Relaxed structures: Pnma NdGaO3(100) on Fd-3m Si(110)

1 cell of NdGaO3(100) on 2 of Si(110), with [001] along [001]; the film is strained by +0.1% and −0.4% in the plane and −0.2% along its normal. The learned potential PET-MAD placed the film on the substrate, for up to three pairs of terminations. DFT then relaxed up to 6 Å on each side of the interface, with the rest of the substrate held and the rest of the film rigid, and the same atoms of each slab alone.

The interface (14 Ga, 4 H, 14 Nd, 42 O and 48 Si atoms), relaxed in r2SCAN+rVV10:
122
Lattice="0 5.431 0 -7.6806 0 0 0 0 56" pbc="T T F"
H -7.673 2.223 6.711
H -3.832 2.223 6.711
H -5.749 4.58 6.711
H -1.909 4.58 6.711
Si -5.753 0.02 7.927
Si -1.913 0.02 7.927
Si -7.672 1.355 7.928
Si -3.832 1.355 7.928
Si -7.675 2.723 9.828
Si -3.835 2.723 9.828
Si -5.754 4.077 9.826
Si -1.914 4.077 9.826
Si -5.758 0.004 11.741
Si -1.918 0.004 11.741
Si -7.677 1.359 11.74
Si -3.836 1.359 11.74
Si -3.84 2.716 13.655
Si 0 2.716 13.655
Si -5.76 4.073 13.655
Si -1.92 4.073 13.655
Si -5.76 0 15.575
Si -1.92 0 15.575
Si -3.84 1.358 15.575
Si 0 1.358 15.575
Si -3.84 2.716 17.495
Si 0 2.716 17.495
Si -5.76 4.073 17.495
Si -1.92 4.073 17.495
Si -5.76 0 19.415
Si -1.92 0 19.415
Si -3.84 1.358 19.415
Si 0 1.358 19.415
Si -3.84 2.716 21.335
Si 0 2.716 21.335
Si -5.76 4.073 21.335
Si -1.92 4.073 21.335
Si -5.76 0 23.255
Si -1.92 0 23.255
Si -3.84 1.358 23.255
Si 0 1.358 23.255
Si -3.841 2.728 25.165
Si 0 2.703 25.18
Si -5.769 4.075 25.187
Si -1.911 4.074 25.187
Si -5.752 0.013 27.114
Si -1.928 0.013 27.112
Si -3.84 1.367 27.066
Si 0 1.374 27.121
Si -5.681 3.999 28.971
Si -2.002 4 28.969
Si -3.84 2.508 29.099
Si -0.001 2.691 29.075
O -5.605 4.874 30.492
O -2.084 4.875 30.49
Nd -0.005 0.65 31.372
Nd -3.845 0.729 31.787
Ga -5.724 3.473 31.819
Ga -1.97 3.472 31.815
O -0.006 3.793 31.935
O -3.846 3.116 32.046
O -6.036 1.766 32.632
O -1.649 1.772 32.638
O -5.533 4.628 33.331
O -2.166 4.63 33.327
O -3.84 1.174 34.322
Nd -0.014 3.531 34.282
Ga -5.758 0.798 34.395
Ga -1.931 0.791 34.395
O -0.006 0.439 34.526
Nd -3.851 3.556 34.623
O -6.055 2.361 35.527
O -1.645 2.339 35.55
O -2.169 5.036 36
O -5.49 5.095 35.999
Nd -0.002 0.832 36.937
O -3.882 3.162 37.063
Ga -5.765 3.509 37.155
Ga -1.925 3.51 37.155
O -7.649 3.854 37.244
Nd -3.848 0.755 37.371
O -6.036 1.923 38.307
O -1.679 1.978 38.306
O -2.198 4.637 38.745
O -5.52 4.696 38.745
Nd -0.007 3.469 39.684
O -3.808 1.138 39.808
Ga -5.765 0.794 39.899
Ga -1.924 0.794 39.898
O -0.042 0.446 39.988
Nd -3.843 3.549 40.116
O -6.01 2.321 41.053
O -1.649 2.379 41.055
O -2.169 5.036 41.49
O -5.49 5.095 41.489
Nd -0.002 0.832 42.427
O -3.882 3.162 42.553
Ga -5.765 3.509 42.645
Ga -1.925 3.51 42.645
O -7.649 3.854 42.734
Nd -3.848 0.755 42.861
O -6.036 1.923 43.797
O -1.679 1.978 43.796
O -5.482 4.674 44.243
O -2.197 4.694 44.225
Nd -0.001 3.482 45.203
Ga -5.787 0.777 45.429
Ga -1.909 0.783 45.433
O -3.846 1.108 45.449
O -0.01 0.451 45.458
Nd -3.841 3.6 45.66
O -6.006 2.359 46.525
O -1.677 2.36 46.528
O -5.559 5.02 47.072
O -2.136 5.02 47.068
Nd -0.008 0.831 48.097
Ga -5.841 3.36 48.15
O -3.845 3.389 48.23
Ga -1.852 3.358 48.153
Nd -3.847 0.896 48.383
O -0.008 3.887 48.382
O -5.848 1.78 49.193
O -1.847 1.775 49.193

The strained slab of Pnma NdGaO3(100) alone (14 Ga, 14 Nd and 42 O atoms), relaxed in r2SCAN+rVV10:
70
Lattice="0 5.431 0 -7.6806 0 0 0 0 32" pbc="T T F"
O -5.649 5.245 6.8
O -2.039 5.247 6.8
Nd -0.003 0.66 7.566
O -3.844 3.064 7.589
Ga -5.668 3.659 7.806
Ga -2.022 3.659 7.804
O -0.005 3.733 7.782
Nd -3.844 0.757 7.923
O -6.041 1.991 8.838
O -1.645 1.991 8.841
O -5.454 4.645 9.436
O -2.241 4.642 9.434
Nd -0.011 3.414 10.226
O -3.839 1.222 10.441
O -0.004 0.398 10.472
Ga -5.754 0.816 10.489
Ga -1.932 0.808 10.487
Nd -3.85 3.556 10.775
O -1.607 2.329 11.672
O -6.092 2.35 11.653
O -2.169 5.049 12.1
O -5.49 5.108 12.099
Nd -0.002 0.845 13.037
O -3.882 3.175 13.164
Ga -5.765 3.522 13.255
Ga -1.925 3.523 13.255
O -7.649 3.867 13.344
Nd -3.847 0.768 13.471
O -6.036 1.936 14.407
O -1.679 1.992 14.407
O -5.52 4.709 14.845
O -2.198 4.65 14.846
Nd -0.007 3.482 15.784
O -3.808 1.151 15.908
Ga -5.765 0.807 15.999
Ga -1.924 0.807 15.999
O -0.042 0.459 16.088
Nd -3.843 3.562 16.217
O -6.01 2.334 17.153
O -1.648 2.392 17.155
O -2.169 5.049 17.59
O -5.49 5.108 17.589
Nd -0.002 0.845 18.527
O -3.882 3.175 18.654
Ga -5.765 3.522 18.745
Ga -1.925 3.523 18.745
O -7.649 3.867 18.834
Nd -3.847 0.768 18.961
O -6.036 1.936 19.897
O -1.679 1.992 19.897
O -5.481 4.687 20.343
O -2.197 4.707 20.325
Nd -0.001 3.496 21.304
Ga -5.786 0.79 21.53
Ga -1.908 0.796 21.533
O -3.845 1.121 21.55
O -0.01 0.464 21.559
Nd -3.841 3.613 21.76
O -6.006 2.372 22.626
O -1.677 2.373 22.628
O -5.558 5.033 23.173
O -2.136 5.033 23.168
Nd -0.007 0.844 24.197
Ga -5.84 3.373 24.251
O -3.845 3.402 24.331
Ga -1.852 3.372 24.253
Nd -3.847 0.909 24.483
O -0.008 3.9 24.482
O -5.848 1.793 25.294
O -1.847 1.789 25.293

The interface (14 Ga, 4 H, 14 Nd, 42 O and 48 Si atoms), relaxed in r2SCAN+rVV10:
122
Lattice="0 5.431 0 -7.6806 0 0 0 0 56" pbc="T T F"
H -7.673 2.223 6.717
H -3.832 2.223 6.717
H -5.749 4.58 6.716
H -1.909 4.58 6.716
Si -5.753 0.02 7.932
Si -1.913 0.02 7.932
Si -7.672 1.355 7.933
Si -3.832 1.355 7.933
Si -7.675 2.723 9.833
Si -3.835 2.723 9.833
Si -5.754 4.077 9.831
Si -1.914 4.077 9.831
Si -5.758 0.004 11.746
Si -1.918 0.004 11.746
Si -7.677 1.359 11.745
Si -3.836 1.359 11.745
Si -3.84 2.716 13.66
Si 0 2.716 13.66
Si -5.76 4.073 13.66
Si -1.92 4.073 13.66
Si -5.76 0 15.58
Si -1.92 0 15.58
Si -3.84 1.358 15.58
Si 0 1.358 15.58
Si -3.84 2.716 17.5
Si 0 2.716 17.5
Si -5.76 4.073 17.5
Si -1.92 4.073 17.5
Si -5.76 0 19.42
Si -1.92 0 19.42
Si -3.84 1.358 19.42
Si 0 1.358 19.42
Si -3.84 2.716 21.34
Si 0 2.716 21.34
Si -5.76 4.073 21.34
Si -1.92 4.073 21.34
Si -5.76 0 23.261
Si -1.92 0 23.261
Si -3.84 1.358 23.261
Si 0 1.358 23.261
Si -3.837 2.691 25.195
Si -0.008 2.743 25.153
Si -5.745 4.055 25.162
Si -1.94 4.087 25.224
Si -7.654 1.335 27.014
Si -3.863 1.373 27.146
Si -5.765 5.405 27.073
Si -1.92 0.049 27.153
Si -0.115 2.626 28.926
Si -5.777 4.053 28.99
Si -1.898 4.06 29.05
Si -3.871 2.699 29.087
O -0.628 1.629 30.191
O -5.522 5.068 30.338
Nd -2.853 1.034 31.401
Ga -1.092 3.78 31.523
Ga -5.034 3.772 31.712
Nd -6.808 1.026 31.843
O -6.904 3.352 31.906
O -3.211 4.255 31.866
O -4.653 2.078 32.622
O -1.54 2.376 32.794
O -0.874 5.144 32.974
O -5.325 4.921 33.265
Nd -3.111 3.777 34.158
Ga -4.989 1.065 34.339
Ga -1.163 1.131 34.325
O -6.921 1.493 34.293
O -3.064 0.692 34.43
Nd -6.989 3.851 34.505
O -4.724 2.628 35.463
O -1.478 2.653 35.488
O -5.256 5.325 35.905
O -0.897 5.384 35.904
Nd -3.089 1.121 36.842
O -6.969 3.45 36.969
Ga -5.012 3.799 37.061
Ga -1.171 3.798 37.06
O -3.055 4.143 37.15
Nd -6.934 1.044 37.277
O -1.442 2.211 38.212
O -4.766 2.267 38.212
O -5.285 4.926 38.651
O -0.926 4.985 38.65
Nd -3.094 3.758 39.589
O -6.895 1.427 39.713
Ga -5.011 1.083 39.804
Ga -1.172 1.082 39.804
O -3.129 0.735 39.893
Nd -6.93 3.838 40.022
O -1.416 2.61 40.958
O -4.736 2.667 40.96
O -5.256 5.325 41.395
O -0.897 5.384 41.394
Nd -3.089 1.121 42.332
O -6.969 3.45 42.459
Ga -5.012 3.799 42.551
Ga -1.171 3.798 42.55
O -3.055 4.143 42.64
Nd -6.934 1.044 42.767
O -1.442 2.211 43.702
O -4.766 2.267 43.702
O -0.888 4.986 44.053
O -5.283 4.96 44.161
Nd -3.018 3.77 45.227
Ga -5.004 1.103 45.28
Ga -1.22 1.071 45.3
O -6.928 1.366 45.333
O -3.148 0.739 45.388
Nd -6.959 3.841 45.505
O -4.841 2.657 46.426
O -1.016 5.102 46.584
O -1.387 2.421 46.676
O -5.233 5.283 47.123
Nd -3.147 1.152 48.033
Nd -7.021 1.206 48.125
Ga -5 3.638 48.085
O -7.099 3.626 48.226
O -3.075 3.939 48.215
Ga -1.22 4.18 48.199
O -5.005 2.082 49.099
O -1.204 0.374 49.184

The strained slab of Pnma NdGaO3(100) alone (14 Ga, 14 Nd and 42 O atoms), relaxed in r2SCAN+rVV10:
70
Lattice="0 5.431 0 -7.6806 0 0 0 0 32" pbc="T T F"
O -1.147 1.748 6.731
O -5.043 0.064 6.82
Ga -1.13 3.384 7.689
O -6.928 3.501 7.716
O -2.934 3.997 7.7
Nd -2.983 0.914 7.79
Ga -5.033 3.927 7.796
Nd -6.858 1.013 7.881
O -4.729 2.262 8.757
O -0.885 5.135 9.156
O -1.443 2.449 9.27
O -5.253 4.881 9.458
Nd -3.109 3.719 10.338
O -6.891 1.474 10.421
O -3.102 0.675 10.499
Ga -5.028 1.042 10.536
Ga -1.139 1.074 10.535
Nd -7.029 3.819 10.642
O -4.71 2.588 11.662
O -1.522 2.576 11.768
O -5.275 5.298 12.1
O -0.916 5.357 12.098
Nd -3.108 1.094 13.036
O -6.988 3.423 13.163
Ga -5.031 3.771 13.255
Ga -1.191 3.77 13.255
O -3.075 4.115 13.344
Nd -6.954 1.017 13.471
O -4.785 2.24 14.406
O -1.462 2.184 14.406
O -5.305 4.899 14.845
O -0.946 4.957 14.845
Nd -3.114 3.731 15.783
O -6.915 1.4 15.908
Ga -5.031 1.056 15.998
Ga -1.191 1.055 15.998
O -3.148 0.708 16.087
Nd -6.95 3.811 16.216
O -4.755 2.64 17.154
O -1.436 2.582 17.152
O -5.275 5.298 17.59
O -0.916 5.357 17.588
Nd -3.108 1.094 18.526
O -6.988 3.423 18.653
Ga -5.031 3.771 18.745
Ga -1.191 3.77 18.744
O -3.075 4.115 18.834
Nd -6.954 1.017 18.961
O -4.785 2.24 19.896
O -1.462 2.184 19.896
O -0.907 4.959 20.247
O -5.302 4.933 20.355
Nd -3.037 3.743 21.422
Ga -1.24 1.043 21.494
Ga -5.023 1.075 21.474
O -6.948 1.339 21.527
O -3.168 0.712 21.582
Nd -6.979 3.813 21.699
O -4.861 2.629 22.62
O -1.035 5.075 22.778
O -1.406 2.394 22.87
O -5.253 5.256 23.317
Nd -3.166 1.125 24.227
Nd -7.04 1.179 24.319
Ga -5.019 3.611 24.279
O -7.118 3.598 24.421
O -3.095 3.911 24.409
Ga -1.239 4.152 24.393
O -5.024 2.055 25.293
O -1.224 0.347 25.378
